Relaxed structures from a DFT study of ClF3 adsorbed on Si(100)-(2×1), with one Cl on each dimer atom

They can include metastable forms and reference structures, such as a clean host or a free molecule. Learned potentials proposed many of the starting structures, and made any amorphous part.

A slab (Cl9F3H16Si56), relaxed in r2SCAN+rVV10 with the first 32 atoms held:
84
Lattice="10.8715 0 0 0 10.8715 0 0 0 32" pbc="T T F"
H 0.805 0.805 5.004
H 6.24 0.804 5
H 1.913 1.913 5.004
H 7.35 1.914 5
H 3.523 3.523 5.004
H 8.958 3.522 5
H 4.63 4.63 5.004
H 10.068 4.632 5
H 0.804 6.24 5
H 6.241 6.241 5.004
H 7.348 7.348 5.004
H 1.914 7.35 5
H 3.522 8.958 5
H 8.959 8.959 5.004
H 4.632 10.068 5
H 10.066 10.066 5.004
Si 0 0 5.927
Si 5.436 0 5.927
Si 2.718 2.718 5.927
Si 8.154 2.718 5.927
Si 0 5.436 5.927
Si 5.436 5.436 5.927
Si 2.718 8.154 5.927
Si 8.154 8.154 5.927
Si 4.077 1.359 7.286
Si 9.513 1.359 7.286
Si 1.359 4.077 7.286
Si 6.795 4.077 7.286
Si 4.077 6.795 7.286
Si 9.513 6.795 7.286
Si 1.359 9.513 7.286
Si 6.795 9.513 7.286
Si 8.132 0.022 8.643
Si 5.458 2.696 8.643
Si 10.85 2.74 8.643
Si 8.175 5.414 8.643
Si 2.696 5.458 8.643
Si 0.022 8.132 8.643
Si 5.414 8.176 8.643
Si 2.74 10.85 8.643
Si 1.359 1.359 9.923
Si 4.077 4.077 9.923
Si 6.795 6.795 9.923
Si 9.513 9.513 9.923
Si 6.795 1.36 10.078
Si 9.512 4.077 10.078
Si 1.359 6.795 10.077
Si 4.077 9.513 10.077
Si -0.001 0.001 11.245
Si 2.718 2.718 11.244
Si 5.436 5.435 11.245
Si 8.154 8.154 11.244
Si 5.436 0.001 11.475
Si 8.154 2.718 11.475
Si 0 5.436 11.475
Si 2.717 8.155 11.474
Si 9.578 1.294 12.727
Si 4.011 1.425 12.726
Si 1.424 4.011 12.725
Si 6.729 4.143 12.727
Si 4.142 6.73 12.725
Si 9.447 6.861 12.726
Si 6.861 9.448 12.725
Si 1.293 9.579 12.725
Si 2.214 0.503 13.939
Si 0.503 2.215 13.941
Si 4.933 3.221 13.941
Si 3.222 4.932 13.935
Si 7.651 5.94 13.941
Si 5.94 7.65 13.935
Si 10.368 8.658 13.939
Si 8.657 10.369 13.941
Cl 2.721 0.006 15.871
Cl 0.009 2.712 15.875
Cl 5.425 2.726 15.877
Cl 2.705 5.428 15.869
Cl 8.146 5.447 15.877
Cl 5.443 8.166 15.869
Cl 10.865 8.151 15.871
Cl 8.159 10.863 15.875
F 1.48 6.952 18.39
Cl 2.74 8.118 18.355
F 3.908 9.376 18.386
F 1.653 9.207 18.841

A slab (Cl9F3H16Si56), relaxed in r2SCAN+rVV10 with the first 32 atoms held:
84
Lattice="10.8715 0 0 0 10.8715 0 0 0 32" pbc="T T F"
H 0.805 0.805 5.004
H 6.24 0.804 5
H 1.913 1.913 5.004
H 7.35 1.914 5
H 3.523 3.523 5.004
H 8.958 3.522 5
H 4.63 4.63 5.004
H 10.068 4.632 5
H 0.804 6.24 5
H 6.241 6.241 5.004
H 7.348 7.348 5.004
H 1.914 7.35 5
H 3.522 8.958 5
H 8.959 8.959 5.004
H 4.632 10.068 5
H 10.066 10.066 5.004
Si 0 0 5.927
Si 5.436 0 5.927
Si 2.718 2.718 5.927
Si 8.154 2.718 5.927
Si 0 5.436 5.927
Si 5.436 5.436 5.927
Si 2.718 8.154 5.927
Si 8.154 8.154 5.927
Si 4.077 1.359 7.286
Si 9.513 1.359 7.286
Si 1.359 4.077 7.286
Si 6.795 4.077 7.286
Si 4.077 6.795 7.286
Si 9.513 6.795 7.286
Si 1.359 9.513 7.286
Si 6.795 9.513 7.286
Si 8.132 0.022 8.643
Si 5.458 2.696 8.643
Si 10.85 2.74 8.643
Si 8.176 5.414 8.643
Si 2.696 5.458 8.643
Si 0.022 8.132 8.643
Si 5.414 8.176 8.643
Si 2.74 10.85 8.643
Si 1.359 1.359 9.923
Si 4.077 4.077 9.922
Si 6.795 6.795 9.922
Si 9.513 9.513 9.923
Si 6.795 1.359 10.077
Si 9.513 4.077 10.077
Si 1.359 6.795 10.077
Si 4.077 9.513 10.077
Si 0 0 11.245
Si 2.718 2.718 11.244
Si 5.436 5.436 11.243
Si 8.154 8.154 11.244
Si 5.436 0 11.473
Si 8.155 2.717 11.474
Si 0 5.436 11.473
Si 2.717 8.155 11.474
Si 9.579 1.293 12.726
Si 4.011 1.423 12.724
Si 1.423 4.011 12.724
Si 6.731 4.143 12.723
Si 4.143 6.731 12.723
Si 9.449 6.861 12.725
Si 6.862 9.448 12.725
Si 1.293 9.579 12.726
Si 2.215 0.503 13.94
Si 0.503 2.215 13.94
Si 4.932 3.222 13.932
Si 3.222 4.932 13.932
Si 7.651 5.941 13.935
Si 5.941 7.65 13.935
Si 10.369 8.657 13.94
Si 8.657 10.369 13.94
Cl 2.717 0.005 15.873
Cl 0.005 2.716 15.873
Cl 5.425 2.742 15.875
Cl 2.743 5.425 15.875
Cl 8.131 5.446 15.874
Cl 5.447 8.13 15.875
Cl 10.868 8.156 15.873
Cl 8.156 10.868 15.873
Cl 5.416 5.402 18.437
F 6.674 4.235 18.482
F 4.248 6.66 18.481
F 6.482 6.469 19.016

A slab (Cl9F3H16Si56), relaxed in r2SCAN+rVV10 with the first 32 atoms held:
84
Lattice="10.8715 0 0 0 10.8715 0 0 0 32" pbc="T T F"
H 0.805 0.805 5.004
H 6.24 0.804 5
H 1.913 1.913 5.004
H 7.35 1.914 5
H 3.523 3.523 5.004
H 8.958 3.522 5
H 4.63 4.63 5.004
H 10.068 4.632 5
H 0.804 6.24 5
H 6.241 6.241 5.004
H 7.348 7.348 5.004
H 1.914 7.35 5
H 3.522 8.958 5
H 8.959 8.959 5.004
H 4.632 10.068 5
H 10.066 10.066 5.004
Si 0 0 5.927
Si 5.436 0 5.927
Si 2.718 2.718 5.927
Si 8.154 2.718 5.927
Si 0 5.436 5.927
Si 5.436 5.436 5.927
Si 2.718 8.154 5.927
Si 8.154 8.154 5.927
Si 4.077 1.359 7.286
Si 9.513 1.359 7.286
Si 1.359 4.077 7.286
Si 6.795 4.077 7.286
Si 4.077 6.795 7.286
Si 9.513 6.795 7.286
Si 1.359 9.513 7.286
Si 6.795 9.513 7.286
Si 8.132 0.022 8.643
Si 5.458 2.696 8.643
Si 10.85 2.74 8.643
Si 8.176 5.414 8.643
Si 2.696 5.457 8.643
Si 0.022 8.132 8.643
Si 5.414 8.176 8.643
Si 2.74 10.85 8.643
Si 1.359 1.359 9.922
Si 4.077 4.077 9.922
Si 6.795 6.795 9.922
Si 9.513 9.512 9.922
Si 6.795 1.359 10.077
Si 9.513 4.077 10.077
Si 1.36 6.795 10.077
Si 4.077 9.513 10.077
Si 0.001 -0.001 11.243
Si 2.719 2.717 11.245
Si 5.437 5.436 11.243
Si 8.153 8.154 11.244
Si 5.436 0 11.475
Si 8.154 2.718 11.474
Si 0 5.436 11.473
Si 2.718 8.154 11.474
Si 9.578 1.292 12.724
Si 4.012 1.424 12.726
Si 1.424 4.012 12.723
Si 6.73 4.143 12.725
Si 4.144 6.73 12.724
Si 9.447 6.861 12.724
Si 6.861 9.447 12.726
Si 1.293 9.578 12.725
Si 2.215 0.503 13.939
Si 0.505 2.213 13.934
Si 4.934 3.221 13.939
Si 3.223 4.931 13.934
Si 7.651 5.94 13.938
Si 5.94 7.65 13.94
Si 10.368 8.657 13.938
Si 8.658 10.368 13.94
Cl 2.707 0.008 15.875
Cl 5.428 2.729 15.875
Cl 10.86 2.709 15.867
Cl 2.727 5.447 15.867
Cl 8.149 5.433 15.87
Cl 5.443 8.145 15.874
Cl 0.003 8.16 15.87
Cl 8.163 10.865 15.874
F 9.653 4.231 18.388
Cl 0.041 5.398 18.353
F 1.209 6.655 18.388
F 9.831 6.481 18.866

A slab (Cl9F3H16Si56), relaxed in r2SCAN+rVV10 with the first 32 atoms held:
84
Lattice="10.8715 0 0 0 10.8715 0 0 0 32" pbc="T T F"
H 0.805 0.805 5.004
H 6.24 0.804 5
H 1.913 1.913 5.004
H 7.35 1.914 5
H 3.523 3.523 5.004
H 8.958 3.522 5
H 4.63 4.63 5.004
H 10.068 4.632 5
H 0.804 6.24 5
H 6.241 6.241 5.004
H 7.348 7.348 5.004
H 1.914 7.35 5
H 3.522 8.958 5
H 8.959 8.959 5.004
H 4.632 10.068 5
H 10.066 10.066 5.004
Si 0 0 5.927
Si 5.436 0 5.927
Si 2.718 2.718 5.927
Si 8.154 2.718 5.927
Si 0 5.436 5.927
Si 5.436 5.436 5.927
Si 2.718 8.154 5.927
Si 8.154 8.154 5.927
Si 4.077 1.359 7.286
Si 9.513 1.359 7.286
Si 1.359 4.077 7.286
Si 6.795 4.077 7.286
Si 4.077 6.795 7.286
Si 9.513 6.795 7.286
Si 1.359 9.513 7.286
Si 6.795 9.513 7.286
Si 8.132 0.022 8.643
Si 5.458 2.696 8.643
Si 10.85 2.74 8.643
Si 8.176 5.414 8.643
Si 2.696 5.458 8.643
Si 0.022 8.132 8.643
Si 5.414 8.176 8.642
Si 2.74 10.85 8.643
Si 1.359 1.359 9.922
Si 4.077 4.077 9.922
Si 6.795 6.795 9.922
Si 9.513 9.513 9.923
Si 6.795 1.359 10.077
Si 9.513 4.077 10.077
Si 1.359 6.795 10.077
Si 4.077 9.513 10.077
Si 0 0.001 11.244
Si 2.718 2.718 11.242
Si 5.436 5.436 11.244
Si 8.154 8.154 11.245
Si 5.437 0 11.473
Si 8.154 2.718 11.473
Si -0.001 5.437 11.473
Si 2.718 8.155 11.473
Si 9.577 1.293 12.725
Si 4.011 1.424 12.722
Si 1.424 4.011 12.723
Si 6.732 4.144 12.724
Si 4.144 6.732 12.724
Si 9.447 6.861 12.726
Si 6.861 9.448 12.726
Si 1.293 9.578 12.725
Si 2.213 0.504 13.935
Si 0.504 2.214 13.936
Si 4.933 3.223 13.93
Si 3.224 4.932 13.931
Si 7.651 5.94 13.94
Si 5.94 7.651 13.94
Si 10.368 8.657 13.94
Si 8.657 10.369 13.941
Cl 2.709 0.023 15.875
Cl 8.158 -0.001 15.873
Cl 0.023 2.709 15.875
Cl 5.411 2.732 15.874
Cl 2.734 5.409 15.875
Cl 8.149 5.439 15.873
Cl 5.438 8.149 15.873
Cl -0.001 8.157 15.872
Cl 2.772 2.775 18.442
F 3.943 1.52 18.492
F 1.513 3.944 18.491
F 1.752 1.751 19.164

A slab (Cl9F3H16Si56), relaxed in r2SCAN+rVV10 with the first 32 atoms held:
84
Lattice="10.8715 0 0 0 10.8715 0 0 0 32" pbc="T T F"
H 0.805 0.805 5.004
H 6.24 0.804 5
H 1.913 1.913 5.004
H 7.35 1.914 5
H 3.523 3.523 5.004
H 8.958 3.522 5
H 4.63 4.63 5.004
H 10.068 4.632 5
H 0.804 6.24 5
H 6.241 6.241 5.004
H 7.348 7.348 5.004
H 1.914 7.35 5
H 3.522 8.958 5
H 8.959 8.959 5.004
H 4.632 10.068 5
H 10.066 10.066 5.004
Si 0 0 5.927
Si 5.436 0 5.927
Si 2.718 2.718 5.927
Si 8.154 2.718 5.927
Si 0 5.436 5.927
Si 5.436 5.436 5.927
Si 2.718 8.154 5.927
Si 8.154 8.154 5.927
Si 4.077 1.359 7.286
Si 9.513 1.359 7.286
Si 1.359 4.077 7.286
Si 6.795 4.077 7.286
Si 4.077 6.795 7.286
Si 9.513 6.795 7.286
Si 1.359 9.513 7.286
Si 6.795 9.513 7.286
Si 8.133 0.03 8.632
Si 10.849 2.74 8.649
Si 2.716 5.439 8.641
Si 0.026 8.123 8.602
Si 5.414 8.173 8.639
Si 2.744 10.842 8.642
Si 5.447 2.727 8.684
Si 8.16 5.415 8.656
Si 1.385 1.37 9.917
Si 6.791 6.819 9.945
Si 9.58 9.552 9.861
Si 4.11 4.158 10.023
Si 1.304 6.734 10.008
Si 6.796 1.345 10.085
Si 9.488 4.063 10.086
Si 4.06 9.476 10.075
Si 8.254 8.174 11.143
Si 0.018 0.02 11.242
Si 2.744 2.712 11.254
Si 5.438 5.595 11.418
Si 2.609 8.097 11.372
Si 8.129 2.719 11.5
Si 10.868 5.393 11.481
Si 5.447 10.822 11.467
Si 7.005 9.451 12.617
Si 9.58 1.28 12.734
Si 4.059 1.401 12.704
Si 1.357 3.884 12.742
Si 9.473 6.895 12.682
Si 1.292 9.54 12.683
Si 6.715 4.17 12.774
Si 3.811 6.705 12.824
F 6.39 8.166 13.405
Si 2.305 0.401 13.881
Si 10.38 8.665 13.944
Si 0.563 2.037 13.973
Si 4.923 3.194 13.97
Si 3.096 4.781 13.985
Si 8.678 10.38 13.959
Si 8.084 5.593 14.062
Cl 3.912 8.054 14.419
Cl 9.452 4.354 15.003
Cl 8.131 0.102 15.846
Cl 2.873 10.81 15.806
Cl 5.463 2.702 15.895
Cl 2.494 5.203 15.9
F 5.521 6.006 15.946
Cl 10.829 8.092 15.871
Cl 0.351 2.16 16.025
Si 7.022 6.508 15.957
F 7.004 8.085 16.015
Cl 7.867 5.86 17.675
